Relaxed structures from a DFT study of B2H6 adsorbed on bare InP(110)

They can include metastable forms and reference structures, such as a clean host or a free molecule. Learned potentials proposed many of the starting structures, and made any amorphous part.

A slab (B2H6In30P30), relaxed in r2SCAN+rVV10 with the first 24 atoms held:
68
Lattice="12.4857 0 0 0 11.7716 0 0 0 30" pbc="T T F"
P 2.082 1.655 5
P 6.243 1.657 5.001
P 10.404 1.655 5
P 2.081 7.543 5.002
P 6.243 7.545 5.001
P 10.405 7.543 5.002
In 0 0.414 5.651
In 4.163 0.413 5.651
In 8.323 0.413 5.651
In 0 6.3 5.651
In 4.162 6.301 5.651
In 8.323 6.301 5.651
In 2.083 2.927 7.23
In 6.243 2.928 7.231
In 10.403 2.927 7.23
In 2.08 8.813 7.234
In 6.243 8.815 7.232
In 10.406 8.813 7.234
P 0 4.403 7.308
P 4.162 4.407 7.311
P 8.323 4.407 7.311
P 0 10.293 7.313
P 4.161 10.292 7.313
P 8.325 10.292 7.313
In 0.002 0.004 9.394
In 4.166 0.003 9.401
In 8.324 0.004 9.397
P 2.082 1.5 9.383
P 6.245 1.503 9.385
P 10.408 1.501 9.387
In 4.159 5.905 9.381
In 8.325 5.904 9.383
In 12.483 5.899 9.385
P 2.078 7.401 9.395
P 6.242 7.399 9.392
P 10.404 7.402 9.394
P 4.152 4.391 11.437
P 8.33 4.392 11.441
In 2.069 2.921 11.533
In 6.239 2.927 11.535
In 10.411 2.92 11.541
P 12.483 4.412 11.462
P 0.005 10.294 11.482
P 4.17 10.304 11.494
P 8.321 10.295 11.487
In 2.093 8.821 11.554
In 6.243 8.812 11.555
In 10.406 8.82 11.555
In 8.309 0.426 13.143
In 12.484 0.424 13.136
In 0.012 6.301 13.128
In 4.153 6.262 13.105
In 8.365 6.264 13.11
In 4.156 0.407 13.196
P 6.259 7.464 13.743
P 2.067 1.686 13.77
P 6.239 1.695 13.769
P 10.399 1.663 13.781
P 2.101 7.534 13.782
P 10.414 7.537 13.784
H 6.741 10.455 15.053
H 3.906 10.981 15.151
H 5.057 9.321 15.445
B 6.109 9.961 15.932
B 4.406 10.3 16.01
H 5.406 10.939 16.531
H 6.613 9.299 16.777
H 3.701 9.869 16.861

A slab (B2H6In30P30), relaxed in r2SCAN+rVV10 with the first 24 atoms held:
68
Lattice="12.4857 0 0 0 11.7716 0 0 0 30" pbc="T T F"
P 2.082 1.655 5
P 6.243 1.657 5.001
P 10.404 1.655 5
P 2.081 7.543 5.002
P 6.243 7.545 5.001
P 10.405 7.543 5.002
In 0 0.414 5.651
In 4.163 0.413 5.651
In 8.323 0.413 5.651
In 0 6.3 5.651
In 4.162 6.301 5.651
In 8.323 6.301 5.651
In 2.083 2.927 7.23
In 6.243 2.928 7.231
In 10.403 2.927 7.23
In 2.08 8.813 7.234
In 6.243 8.815 7.232
In 10.406 8.813 7.234
P 0 4.403 7.308
P 4.162 4.407 7.311
P 8.323 4.407 7.311
P 0 10.293 7.313
P 4.161 10.292 7.313
P 8.325 10.292 7.313
In 0.002 0.004 9.394
In 4.165 0.002 9.402
In 8.324 0.004 9.397
P 2.082 1.5 9.383
P 6.245 1.503 9.385
P 10.408 1.501 9.387
In 4.159 5.905 9.381
In 8.325 5.904 9.383
In 12.483 5.899 9.385
P 2.078 7.401 9.395
P 6.242 7.4 9.392
P 10.405 7.402 9.394
P 4.152 4.391 11.437
P 8.33 4.393 11.441
In 2.069 2.92 11.534
In 6.239 2.929 11.533
In 10.41 2.92 11.541
P 12.483 4.412 11.462
P 0.005 10.294 11.482
P 4.169 10.305 11.495
P 8.321 10.296 11.486
In 2.093 8.822 11.555
In 6.242 8.813 11.554
In 10.406 8.82 11.555
In 8.307 0.427 13.143
In 12.484 0.424 13.137
In 0.011 6.301 13.128
In 4.152 6.263 13.105
In 8.363 6.265 13.11
In 4.157 0.408 13.197
P 6.257 7.465 13.743
P 2.067 1.685 13.771
P 6.239 1.698 13.767
P 10.399 1.663 13.781
P 2.099 7.534 13.782
P 10.413 7.538 13.784
H 6.78 10.46 15.045
H 3.942 11.001 15.166
H 5.091 9.338 15.447
B 6.15 9.971 15.929
B 4.449 10.318 16.02
H 5.456 10.954 16.53
H 6.655 9.306 16.77
H 3.752 9.889 16.878

A slab (B2H6In30P30), relaxed in r2SCAN+rVV10 with the first 24 atoms held:
68
Lattice="12.4857 0 0 0 11.7716 0 0 0 30" pbc="T T F"
P 2.082 1.655 5
P 6.243 1.657 5.001
P 10.404 1.655 5
P 2.081 7.543 5.002
P 6.243 7.545 5.001
P 10.405 7.543 5.002
In 0 0.414 5.651
In 4.163 0.413 5.651
In 8.323 0.413 5.651
In 0 6.3 5.651
In 4.162 6.301 5.651
In 8.323 6.301 5.651
In 2.083 2.927 7.23
In 6.243 2.928 7.231
In 10.403 2.927 7.23
In 2.08 8.813 7.234
In 6.243 8.815 7.232
In 10.406 8.813 7.234
P 0 4.403 7.308
P 4.162 4.407 7.311
P 8.323 4.407 7.311
P 0 10.293 7.313
P 4.161 10.292 7.313
P 8.325 10.292 7.313
In 0.001 0.011 9.393
In 4.162 0.017 9.385
In 8.324 0.01 9.392
P 2.08 1.512 9.389
P 6.246 1.51 9.39
P 10.405 1.509 9.391
In 4.164 5.896 9.388
In 8.322 5.894 9.392
In 12.483 5.894 9.386
P 2.079 7.391 9.391
P 6.244 7.395 9.39
P 10.404 7.394 9.392
P 4.162 10.298 11.45
In 2.081 2.925 11.55
In 10.404 2.93 11.548
P 0.001 4.407 11.466
P 4.165 4.398 11.461
P 8.319 4.404 11.472
In 2.087 8.82 11.541
In 6.238 8.819 11.545
In 10.406 8.816 11.546
P 0.002 10.294 11.475
P 8.324 10.292 11.472
In 6.242 2.914 11.559
In 0.002 0.42 13.135
In 8.32 0.414 13.135
In 4.172 6.29 13.115
In 8.327 6.302 13.126
In 12.481 6.3 13.125
In 4.149 0.366 13.175
P 6.234 1.643 13.785
P 2.081 1.664 13.775
P 10.402 1.658 13.779
P 2.091 7.531 13.766
P 6.242 7.543 13.778
P 10.406 7.547 13.781
H 4.239 10.463 14.821
B 3.527 10.272 15.776
H 2.381 10.574 15.755
H 3.672 9.023 16.123
H 4.106 10.819 16.818
H 5.444 9.297 17.11
B 4.288 9.558 17.168
H 3.628 9.345 18.131

A slab (B2H6In30P30), relaxed in r2SCAN+rVV10 with the first 24 atoms held:
68
Lattice="12.4857 0 0 0 11.7716 0 0 0 30" pbc="T T F"
P 2.082 1.655 5
P 6.243 1.657 5.001
P 10.404 1.655 5
P 2.081 7.543 5.002
P 6.243 7.545 5.001
P 10.405 7.543 5.002
In 0 0.414 5.651
In 4.163 0.413 5.651
In 8.323 0.413 5.651
In 0 6.3 5.651
In 4.162 6.301 5.651
In 8.323 6.301 5.651
In 2.083 2.927 7.23
In 6.243 2.928 7.231
In 10.403 2.927 7.23
In 2.08 8.813 7.234
In 6.243 8.815 7.232
In 10.406 8.813 7.234
P 0 4.403 7.308
P 4.162 4.407 7.311
P 8.323 4.407 7.311
P 0 10.293 7.313
P 4.161 10.292 7.313
P 8.325 10.292 7.313
In 0.001 0.011 9.393
In 4.162 0.017 9.385
In 8.324 0.01 9.392
P 2.08 1.512 9.389
P 6.246 1.51 9.39
P 10.405 1.509 9.391
In 4.163 5.896 9.388
In 8.323 5.894 9.392
In 12.484 5.894 9.386
P 2.079 7.391 9.391
P 6.244 7.394 9.39
P 10.404 7.393 9.391
P 4.162 10.297 11.449
In 10.404 2.929 11.549
P 0.001 4.407 11.466
P 4.165 4.397 11.461
P 8.32 4.403 11.471
In 2.088 8.819 11.541
In 6.239 8.818 11.544
In 10.406 8.816 11.546
P 0.003 10.294 11.475
P 8.324 10.292 11.472
In 2.081 2.925 11.551
In 6.242 2.914 11.559
In 0.002 0.419 13.135
In 8.32 0.414 13.135
In 4.173 6.29 13.114
In 8.327 6.302 13.126
In 12.482 6.3 13.125
In 4.15 0.366 13.175
P 6.234 1.643 13.785
P 2.081 1.663 13.776
P 10.402 1.657 13.78
P 2.091 7.531 13.768
P 6.243 7.542 13.777
P 10.406 7.546 13.781
H 4.233 10.446 14.802
B 3.533 10.257 15.766
H 2.384 10.549 15.758
H 3.692 9.011 16.117
H 4.12 10.811 16.799
H 5.471 9.302 17.088
B 4.314 9.554 17.155
H 3.664 9.342 18.126
